Relaxed structures: MgTa3B8

In MgTa3B8, one Mg atom in 4 was replaced by Ca or Ag. All runs used one cell of 48 atoms, in which the atoms and the lattice relaxed.

MgTa3B8 (P6/mmm), relaxed in r2SCAN:
{"group": "P6/mmm", "cell": {"a": 3.075, "c": 13.542}, "sites": [["B", "4h", "1/3", "2/3", 0.1316], ["B", "4h", "1/3", "2/3", 0.3783], ["Mg", "1a", 0, 0, 0], ["Ta", "1b", 0, 0, 0.5], ["Ta", "2e", 0, 0, 0.2589]]}

MgTa3B8 (P6/mmm), relaxed in r2SCAN+SOC:
{"group": "P6/mmm", "cell": {"a": 3.074, "c": 13.545}, "sites": [["B", "4h", "1/3", "2/3", 0.1315], ["B", "4h", "1/3", "2/3", 0.3783], ["Mg", "1a", 0, 0, 0], ["Ta", "1b", 0, 0, 0.5], ["Ta", "2e", 0, 0, 0.2589]]}

MgTa3B8 (P6/mmm), relaxed in HSEsol:
{"group": "P6/mmm", "cell": {"a": 3.061, "c": 13.437}, "sites": [["B", "4h", "1/3", "2/3", 0.1321], ["B", "4h", "1/3", "2/3", 0.3784], ["Mg", "1a", 0, 0, 0], ["Ta", "1b", 0, 0, 0.5], ["Ta", "2e", 0, 0, 0.2591]]}

MgTa3B8 (P6/mmm), relaxed in HSE06:
{"group": "P6/mmm", "cell": {"a": 3.071, "c": 13.521}, "sites": [["B", "4h", "1/3", "2/3", 0.1319], ["B", "4h", "1/3", "2/3", 0.3784], ["Mg", "1a", 0, 0, 0], ["Ta", "1b", 0, 0, 0.5], ["Ta", "2e", 0, 0, 0.259]]}

Ca substituting for Mg in MgTa3B8 (P6/mmm), 1 in 4, relaxed in r2SCAN:
{"group": "P6/mmm", "cell": {"a": 6.165, "c": 13.696}, "sites": [["B", "4h", "1/3", "2/3", 0.1383], ["B", "4h", "1/3", "2/3", 0.3798], ["B", "12o", 0.1664, 0.3327, 0.3796], ["B", "12o", 0.1688, 0.3375, 0.1363], ["Ca", "1a", 0, 0, 0], ["Mg", "3f", 0, 0.5, 0], ["Ta", "1b", 0, 0, 0.5], ["Ta", "2e", 0, 0, 0.2591], ["Ta", "3g", 0, 0.5, 0.5], ["Ta", "6i", 0, 0.5, 0.2624]]}

Ca substituting for Mg in MgTa3B8 (P6/mmm), 1 in 4, relaxed in PBEsol:
{"group": "P6/mmm", "cell": {"a": 6.151, "c": 13.621}, "sites": [["B", "4h", "1/3", "2/3", 0.1388], ["B", "4h", "1/3", "2/3", 0.3798], ["B", "12o", 0.1664, 0.3328, 0.3796], ["B", "12o", 0.1685, 0.3371, 0.1365], ["Ca", "1a", 0, 0, 0], ["Mg", "3f", 0, 0.5, 0], ["Ta", "1b", 0, 0, 0.5], ["Ta", "2e", 0, 0, 0.2588], ["Ta", "3g", 0, 0.5, 0.5], ["Ta", "6i", 0, 0.5, 0.262]]}

Ca substituting for Mg in MgTa3B8 (P6/mmm), 1 in 4, relaxed in r2SCAN+SOC:
{"group": "P6/mmm", "cell": {"a": 6.162, "c": 13.696}, "sites": [["B", "4h", "1/3", "2/3", 0.1382], ["B", "4h", "1/3", "2/3", 0.3798], ["B", "12o", 0.1664, 0.3327, 0.3796], ["B", "12o", 0.1687, 0.3375, 0.1363], ["Ca", "1a", 0, 0, 0], ["Mg", "3f", 0, 0.5, 0], ["Ta", "1b", 0, 0, 0.5], ["Ta", "2e", 0, 0, 0.2592], ["Ta", "3g", 0, 0.5, 0.5], ["Ta", "6i", 0, 0.5, 0.2623]]}

Ca substituting for Mg in MgTa3B8 (P6/mmm), 1 in 4, relaxed in HSEsol:
{"group": "P6/mmm", "cell": {"a": 6.134, "c": 13.586}, "sites": [["B", "4h", "1/3", "2/3", 0.139], ["B", "4h", "1/3", "2/3", 0.38], ["B", "12o", 0.1664, 0.3328, 0.3797], ["B", "12o", 0.1686, 0.3373, 0.1365], ["Ca", "1a", 0, 0, 0], ["Mg", "3f", 0, 0.5, 0], ["Ta", "1b", 0, 0, 0.5], ["Ta", "2e", 0, 0, 0.2591], ["Ta", "3g", 0, 0.5, 0.5], ["Ta", "6i", 0, 0.5, 0.2625]]}

Ca substituting for Mg in MgTa3B8 (P6/mmm), 1 in 4, relaxed in HSE06:
{"group": "P6/mmm", "cell": {"a": 6.155, "c": 13.676}, "sites": [["B", "4h", "1/3", "2/3", 0.1388], ["B", "4h", "1/3", "2/3", 0.38], ["B", "12o", 0.1664, 0.3328, 0.3797], ["B", "12o", 0.1687, 0.3375, 0.1365], ["Ca", "1a", 0, 0, 0], ["Mg", "3f", 0, 0.5, 0], ["Ta", "1b", 0, 0, 0.5], ["Ta", "2e", 0, 0, 0.2591], ["Ta", "3g", 0, 0.5, 0.5], ["Ta", "6i", 0, 0.5, 0.2625]]}

Ag substituting for Mg in MgTa3B8 (P6/mmm), 1 in 4, relaxed in r2SCAN:
{"group": "P6/mmm", "cell": {"a": 6.145, "c": 13.719}, "sites": [["Ag", "1a", 0, 0, 0], ["B", "4h", "1/3", "2/3", 0.131], ["B", "4h", "1/3", "2/3", 0.3787], ["B", "12o", 0.1668, 0.3336, 0.3797], ["B", "12o", 0.1672, 0.3343, 0.1381], ["Mg", "3f", 0, 0.5, 0], ["Ta", "1b", 0, 0, 0.5], ["Ta", "2e", 0, 0, 0.2627], ["Ta", "3g", 0, 0.5, 0.5], ["Ta", "6i", 0, 0.5, 0.2605]]}

Ag substituting for Mg in MgTa3B8 (P6/mmm), 1 in 4, relaxed in PBEsol:
{"group": "P6/mmm", "cell": {"a": 6.134, "c": 13.628}, "sites": [["Ag", "1a", 0, 0, 0], ["B", "4h", "1/3", "2/3", 0.1313], ["B", "4h", "1/3", "2/3", 0.3787], ["B", "12o", 0.1668, 0.3336, 0.3796], ["B", "12o", 0.1671, 0.3342, 0.138], ["Mg", "3f", 0, 0.5, 0], ["Ta", "1b", 0, 0, 0.5], ["Ta", "2e", 0, 0, 0.2621], ["Ta", "3g", 0, 0.5, 0.5], ["Ta", "6i", 0, 0.5, 0.2601]]}

Ag substituting for Mg in MgTa3B8 (P6/mmm), 1 in 4, relaxed in r2SCAN+SOC:
{"group": "P6/mmm", "cell": {"a": 6.144, "c": 13.716}, "sites": [["Ag", "1a", 0, 0, 0], ["B", "4h", "1/3", "2/3", 0.1311], ["B", "4h", "1/3", "2/3", 0.3787], ["B", "12o", 0.1668, 0.3336, 0.3797], ["B", "12o", 0.1671, 0.3343, 0.138], ["Mg", "3f", 0, 0.5, 0], ["Ta", "1b", 0, 0, 0.5], ["Ta", "2e", 0, 0, 0.2627], ["Ta", "3g", 0, 0.5, 0.5], ["Ta", "6i", 0, 0.5, 0.2605]]}

Ag substituting for Mg in MgTa3B8 (P6/mmm), 1 in 4, relaxed in HSEsol:
{"group": "P6/mmm", "cell": {"a": 6.117, "c": 13.597}, "sites": [["Ag", "1a", 0, 0, 0], ["B", "4h", "1/3", "2/3", 0.1313], ["B", "4h", "1/3", "2/3", 0.3788], ["B", "12o", 0.1668, 0.3336, 0.3798], ["B", "12o", 0.1671, 0.3343, 0.1383], ["Mg", "3f", 0, 0.5, 0], ["Ta", "1b", 0, 0, 0.5], ["Ta", "2e", 0, 0, 0.2628], ["Ta", "3g", 0, 0.5, 0.5], ["Ta", "6i", 0, 0.5, 0.2605]]}

Ag substituting for Mg in MgTa3B8 (P6/mmm), 1 in 4, relaxed in HSE06:
{"group": "P6/mmm", "cell": {"a": 6.138, "c": 13.694}, "sites": [["Ag", "1a", 0, 0, 0], ["B", "4h", "1/3", "2/3", 0.1314], ["B", "4h", "1/3", "2/3", 0.3788], ["B", "12o", 0.1668, 0.3335, 0.3798], ["B", "12o", 0.1672, 0.3343, 0.1385], ["Mg", "3f", 0, 0.5, 0], ["Ta", "1b", 0, 0, 0.5], ["Ta", "2e", 0, 0, 0.263], ["Ta", "3g", 0, 0.5, 0.5], ["Ta", "6i", 0, 0.5, 0.2606]]}
